Relaxed point defects in ZnGa2O4 (Fd-3m)

Each is one defect in a periodic cell, named by the atoms that it adds and removes. Nearby atoms may have rearranged, and its site needn't be the most stable one. Unless it was free, the lattice is the bulk crystal's, which may come from another functional.

F in place of one O atom (FGa24O47Zn12, charge +1), relaxed in r2SCAN:
84
Lattice="-8.3283 -4.1641 4.1641 -4.1641 4.1641 8.3283 -4.1641 8.3283 -4.1641" pbc="T T T"
Ga -4.169 6.23 -2.083
O -6.154 6.331 -1.993
O -10.311 4.058 -0.105
O -4.249 6.343 -0.105
O -6.147 8.23 -0.095
Ga -2.095 2.089 -0.002
Ga -8.325 4.165 0.004
Ga -6.229 6.244 -0.012
O -4.067 1.985 0.105
O -6.345 4.267 0.103
O -8.235 6.157 0.124
Zn -11.598 5.066 0.891
Zn -7.284 1.041 1.037
Zn -7.291 9.368 1.028
O -4.069 0.094 1.991
O -10.512 1.985 1.978
O -2.168 1.984 1.989
O -8.237 4.285 1.993
O -6.288 6.155 1.984
Ga -2.093 -0.004 2.084
Ga -4.156 2.081 2.089
Ga -6.226 4.158 2.078
Ga -8.207 6.249 2.088
F -10.367 6.28 2.114
O -8.422 -0.093 2.177
O -6.151 2.179 2.176
O -12.593 4.058 2.179
O -4.25 4.064 2.179
O -8.46 8.194 2.163
Zn -5.204 -1.04 3.127
Zn -9.371 3.122 3.119
Zn -5.17 7.298 3.133
O -8.462 6.329 4.029
O -10.328 8.193 4.029
O -8.432 -1.976 4.056
O -10.313 -0.094 4.067
Ga -6.252 2.099 4.148
O -4.267 2.179 4.074
O -6.151 4.081 4.059
Ga -8.329 0.007 4.162
Ga -12.488 4.165 4.164
Ga -4.16 4.167 4.164
Ga -8.326 8.327 4.164
O -6.352 8.41 4.25
O -6.336 0.092 4.287
O -8.232 1.988 4.258
O -10.497 4.286 4.253
O -12.366 6.157 4.254
Ga -10.402 6.249 4.285
O -8.24 10.305 4.251
Zn -11.452 1.041 5.205
Zn -7.285 5.201 5.205
Zn -11.462 9.367 5.2
O -6.346 2.036 6.144
O -12.388 4.268 6.144
O -8.241 8.409 6.138
O -8.202 0.092 6.154
Ga -6.24 0.118 6.25
Ga -8.342 2.099 6.238
O -4.062 4.266 6.155
O -10.507 6.155 6.203
Ga -6.244 8.326 6.246
O -10.314 2.178 6.339
O -8.431 4.081 6.339
Ga -10.412 4.156 6.264
Ga -12.503 6.243 6.261
O -14.483 6.332 6.336
O -6.155 6.343 6.335
O -12.585 8.229 6.345
Zn -9.363 -1.041 7.284
Zn -5.199 3.142 7.289
Zn -9.357 7.297 7.321
O -8.416 2.177 8.223
O -10.311 4.063 8.24
O -12.595 6.344 8.241
Ga -10.401 2.08 8.334
Ga -8.327 4.166 8.33
Ga -14.573 6.23 8.321
O -10.499 0.094 8.42
O -12.385 1.986 8.422
O -6.336 4.265 8.427
O -10.5 1.985 10.322
Ga -10.407 -0.003 10.396
Ga -12.492 2.09 10.394

F in place of one O atom (FGa24O47Zn12, charge -1), loosely relaxed in r2SCAN:
84
Lattice="-8.3283 -4.1641 4.1641 -4.1641 4.1641 8.3283 -4.1641 8.3283 -4.1641" pbc="T T T"
Ga -4.151 6.255 -2.074
Ga -6.244 8.331 -2.073
O -6.143 6.369 -1.957
O -10.297 4.051 -0.148
O -4.234 6.361 -0.089
O -6.133 8.245 -0.088
Ga -2.099 2.094 -0.023
Ga -8.302 4.17 0.012
Ga -6.22 6.261 0.009
O -4.069 1.992 0.089
O -6.303 4.279 0.072
O -8.226 6.16 0.116
Zn -11.611 5.065 0.854
Zn -7.273 1.063 1.052
Zn -7.275 9.362 1.052
O -4.059 0.09 1.989
O -10.484 2.022 1.981
O -2.176 1.982 1.969
O -8.094 4.211 1.976
O -6.279 6.143 1.984
Ga -10.393 0.027 2.082
Ga -4.148 2.079 2.088
Ga -6.182 4.15 2.068
F -10.15 5.42 2.094
Ga -8.256 6.246 2.093
Ga -10.487 8.203 2.14
O -8.423 -0.085 2.162
O -6.106 2.169 2.176
O -12.606 4.071 2.18
O -4.217 4.07 2.178
O -8.336 8.213 2.207
Zn -5.217 -1.037 3.139
Zn -9.365 3.21 3.105
Zn -5.191 7.305 3.124
O -8.444 -1.965 4.043
O -10.325 -0.088 4.049
O -8.431 6.341 4.042
O -4.241 2.176 4.076
O -6.121 4.063 4.078
Ga -10.443 6.352 4.122
Ga -8.34 0.043 4.152
O -6.376 0.109 4.205
O -8.232 2.034 4.239
Ga -6.237 2.067 4.18
Ga -12.471 4.183 4.174
Ga -4.154 4.161 4.171
Ga -8.314 8.357 4.17
O -10.51 4.278 4.303
O -12.42 6.17 4.257
O -10.237 8.339 4.283
O -6.316 8.438 4.271
O -8.2 10.354 4.269
Zn -11.419 1.064 5.203
Zn -7.287 5.206 5.18
Zn -11.472 9.43 5.252
O -8.383 0.166 6.106
O -10.506 6.171 6.149
O -6.356 1.944 6.156
Ga -8.333 2.102 6.235
Ga -10.405 4.2 6.245
O -12.4 4.284 6.165
O -4.071 4.26 6.161
Ga -12.477 6.265 6.247
O -8.183 8.447 6.173
O -8.409 4.087 6.347
O -14.459 6.342 6.328
O -6.154 6.348 6.323
O -10.33 2.219 6.354
O -12.584 8.252 6.354
Zn -9.373 -1.031 7.269
Zn -5.227 3.078 7.269
Zn -9.36 7.306 7.252
O -8.433 2.197 8.238
O -10.31 4.092 8.238
O -12.567 6.352 8.233
Ga -10.411 2.101 8.324
Ga -8.325 4.172 8.328
Ga -14.552 6.25 8.319
O -10.505 0.107 8.425
O -12.394 1.989 8.424
O -6.332 4.263 8.417
O -10.51 1.99 10.311
Ga -10.399 -0.006 10.394
Ga -12.5 2.093 10.392

F in place of one O atom (FGa24O47Zn12, charge +1), relaxed in HSE06:
84
Lattice="-8.3283 -4.1641 4.1641 -4.1641 4.1641 8.3283 -4.1641 8.3283 -4.1641" pbc="T T T"
Ga -4.165 6.23 -2.083
O -6.148 6.332 -1.991
O -10.308 4.053 -0.107
O -4.252 6.345 -0.106
O -6.139 8.225 -0.095
Ga -2.094 2.091 -0.002
Ga -8.326 4.166 0.006
Ga -6.23 6.243 -0.014
O -4.063 1.983 0.108
O -6.346 4.269 0.104
O -8.232 6.156 0.125
Zn -11.598 5.063 0.892
Zn -7.283 1.039 1.04
Zn -7.289 9.365 1.028
O -4.067 0.094 1.989
O -10.513 1.982 1.977
O -2.171 1.982 1.987
O -8.232 4.292 1.991
O -6.294 6.151 1.981
Ga -10.408 -0.001 2.082
Ga -2.095 -0.003 2.086
Ga -4.154 2.077 2.09
Ga -6.225 4.153 2.077
F -10.373 6.281 2.112
Ga -8.208 6.252 2.086
O -8.425 -0.095 2.182
O -6.146 2.178 2.177
O -12.598 4.054 2.183
O -4.252 4.058 2.18
O -8.468 8.193 2.164
Zn -5.206 -1.042 3.128
Zn -9.373 3.127 3.117
Zn -5.172 7.295 3.134
O -8.466 6.33 4.024
O -10.326 8.192 4.022
O -8.434 -1.975 4.056
O -10.308 -0.095 4.065
Ga -6.253 2.1 4.145
O -4.269 2.178 4.073
O -6.146 4.079 4.057
Ga -8.327 0.008 4.163
Ga -12.483 4.167 4.164
Ga -4.157 4.164 4.161
Ga -8.327 8.327 4.162
O -8.24 10.304 4.25
O -6.338 0.098 4.286
O -8.231 1.99 4.259
O -10.498 4.292 4.257
O -12.364 6.157 4.258
Ga -10.404 6.252 4.286
O -6.357 8.413 4.25
Zn -11.45 1.039 5.206
Zn -7.285 5.202 5.205
Zn -11.462 9.366 5.201
O -6.349 2.038 6.141
O -12.387 4.269 6.145
O -4.058 4.27 6.149
O -8.24 8.413 6.133
O -8.204 0.098 6.151
Ga -6.244 0.123 6.246
Ga -8.344 2.1 6.237
O -10.509 6.152 6.198
O -10.312 2.179 6.344
O -8.433 4.079 6.344
Ga -10.413 4.154 6.264
Ga -12.504 6.243 6.261
O -14.481 6.331 6.342
O -6.153 6.347 6.337
O -12.585 8.225 6.35
Zn -9.362 -1.041 7.284
Zn -5.202 3.149 7.288
Zn -9.355 7.296 7.319
O -8.417 2.179 8.221
O -10.309 4.058 8.238
O -12.596 6.344 8.239
Ga -10.399 2.077 8.336
Ga -8.328 4.165 8.333
Ga -14.573 6.23 8.325
O -10.501 0.094 8.424
O -12.382 1.982 8.427
O -6.34 4.27 8.432
O -10.503 1.982 10.318
Ga -10.403 -0.004 10.396
Ga -12.492 2.092 10.397

F in place of one O atom (FGa24O47Zn12, atomic moments summing to 0.7 μB), loosely relaxed in HSE06:
84
Lattice="-8.3283 -4.1641 4.1641 -4.1641 4.1641 8.3283 -4.1641 8.3283 -4.1641" pbc="T T T"
Ga -4.168 6.23 -2.082
O -6.15 6.334 -1.99
O -10.306 4.053 -0.109
O -4.249 6.343 -0.105
O -6.143 8.227 -0.096
Ga -2.095 2.09 -0.002
Ga -8.324 4.164 0.003
Ga -6.228 6.244 -0.012
O -4.065 1.983 0.107
O -6.346 4.269 0.104
O -8.231 6.154 0.123
Zn -11.597 5.062 0.892
Zn -7.283 1.039 1.04
Zn -7.29 9.365 1.031
O -4.067 0.095 1.988
O -10.514 1.981 1.977
O -2.172 1.982 1.986
O -8.232 4.288 1.989
O -6.29 6.151 1.98
Ga -2.094 -0.004 2.087
Ga -4.156 2.078 2.089
Ga -6.225 4.157 2.076
F -10.367 6.283 2.114
Ga -8.206 6.25 2.085
O -8.425 -0.096 2.181
O -6.146 2.18 2.178
O -12.598 4.054 2.183
O -4.251 4.058 2.182
O -8.465 8.192 2.164
Zn -5.205 -1.041 3.129
Zn -9.374 3.127 3.116
Zn -5.174 7.297 3.133
O -8.464 6.331 4.026
O -10.326 8.191 4.024
O -8.436 -1.974 4.053
O -10.309 -0.096 4.065
Ga -6.251 2.102 4.148
O -4.268 2.18 4.071
O -6.145 4.08 4.055
Ga -8.329 0.008 4.161
Ga -12.487 4.164 4.165
Ga -4.158 4.166 4.163
Ga -8.327 8.329 4.162
O -6.341 0.1 4.286
O -8.231 1.989 4.259
O -10.501 4.289 4.26
O -12.365 6.154 4.259
Ga -10.403 6.251 4.288
O -6.355 8.413 4.253
O -8.238 10.306 4.253
Zn -11.45 1.038 5.206
Zn -7.287 5.201 5.203
Zn -11.459 9.365 5.2
O -8.203 0.099 6.149
O -6.35 2.039 6.14
O -12.386 4.269 6.143
O -4.059 4.27 6.149
O -8.237 8.412 6.135
Ga -6.241 0.123 6.248
Ga -8.342 2.101 6.239
O -10.511 6.15 6.202
Ga -6.245 8.326 6.245
O -10.312 2.179 6.343
O -8.435 4.08 6.344
Ga -10.414 4.155 6.266
Ga -12.504 6.243 6.262
O -14.48 6.334 6.34
O -6.153 6.345 6.338
O -12.586 8.226 6.348
Zn -9.361 -1.042 7.284
Zn -5.201 3.147 7.289
Zn -9.357 7.297 7.317
O -8.419 2.179 8.222
O -10.308 4.058 8.24
O -12.595 6.344 8.241
Ga -10.401 2.078 8.335
Ga -8.327 4.165 8.332
Ga -14.572 6.23 8.323
O -10.501 0.095 8.421
O -12.383 1.984 8.424
O -6.341 4.27 8.431
O -10.504 1.983 10.318
Ga -10.404 -0.004 10.395
Ga -12.492 2.09 10.394

F in place of one O atom (FGa24O47Zn12, charge -1), loosely relaxed in HSE06:
84
Lattice="-8.3283 -4.1641 4.1641 -4.1641 4.1641 8.3283 -4.1641 8.3283 -4.1641" pbc="T T T"
Ga -4.148 6.252 -2.08
O -6.136 6.373 -1.955
O -10.298 4.049 -0.149
O -4.232 6.359 -0.096
O -6.127 8.24 -0.091
Ga -2.1 2.091 -0.02
Ga -8.303 4.17 0.014
Ga -6.213 6.259 0.007
O -4.066 1.991 0.089
O -6.303 4.281 0.069
O -8.215 6.157 0.125
Zn -11.604 5.078 0.868
Zn -7.272 1.062 1.055
Zn -7.271 9.365 1.05
O -4.059 0.087 1.988
O -10.486 2.021 1.98
O -2.177 1.983 1.971
O -8.086 4.216 1.973
O -6.282 6.143 1.982
Ga -10.396 0.028 2.076
Ga -2.084 0.005 2.089
Ga -4.145 2.07 2.087
Ga -6.18 4.15 2.064
F -10.136 5.429 2.099
Ga -8.251 6.253 2.097
Ga -10.495 8.186 2.135
O -8.43 -0.087 2.167
O -6.1 2.174 2.174
O -12.614 4.062 2.181
O -4.219 4.062 2.183
O -8.336 8.212 2.202
Zn -5.215 -1.038 3.146
Zn -9.369 3.217 3.104
Zn -5.193 7.312 3.125
O -8.451 -1.965 4.039
O -10.32 -0.091 4.043
O -8.429 6.333 4.044
O -4.243 2.178 4.072
O -6.114 4.061 4.073
Ga -10.441 6.357 4.122
Ga -8.337 0.043 4.154
O -6.379 0.121 4.202
O -8.232 2.037 4.237
Ga -6.239 2.069 4.174
Ga -12.47 4.18 4.171
Ga -4.151 4.161 4.175
Ga -8.321 8.355 4.161
O -10.515 4.285 4.313
O -12.412 6.164 4.268
O -10.237 8.337 4.282
O -6.328 8.443 4.269
O -8.203 10.352 4.264
Zn -11.419 1.059 5.205
Zn -7.282 5.2 5.187
Zn -11.472 9.429 5.255
O -8.389 0.178 6.103
O -10.511 6.167 6.143
O -6.363 1.929 6.15
Ga -8.34 2.105 6.231
Ga -10.407 4.197 6.249
O -12.399 4.288 6.16
O -4.069 4.263 6.159
O -8.181 8.447 6.162
O -14.458 6.349 6.335
Ga -12.481 6.265 6.252
O -6.149 6.351 6.327
O -10.334 2.22 6.36
O -8.414 4.082 6.352
O -12.586 8.248 6.36
Zn -9.358 7.304 7.248
Zn -9.366 -1.032 7.271
Zn -5.232 3.08 7.262
O -8.435 2.2 8.236
O -10.307 4.086 8.238
O -12.571 6.353 8.235
Ga -10.41 2.099 8.328
Ga -8.325 4.173 8.331
Ga -14.556 6.252 8.321
O -10.506 0.107 8.427
O -12.393 1.991 8.424
O -6.335 4.262 8.417
O -10.511 1.993 10.311
Ga -10.399 0 10.394
Ga -12.498 2.092 10.393
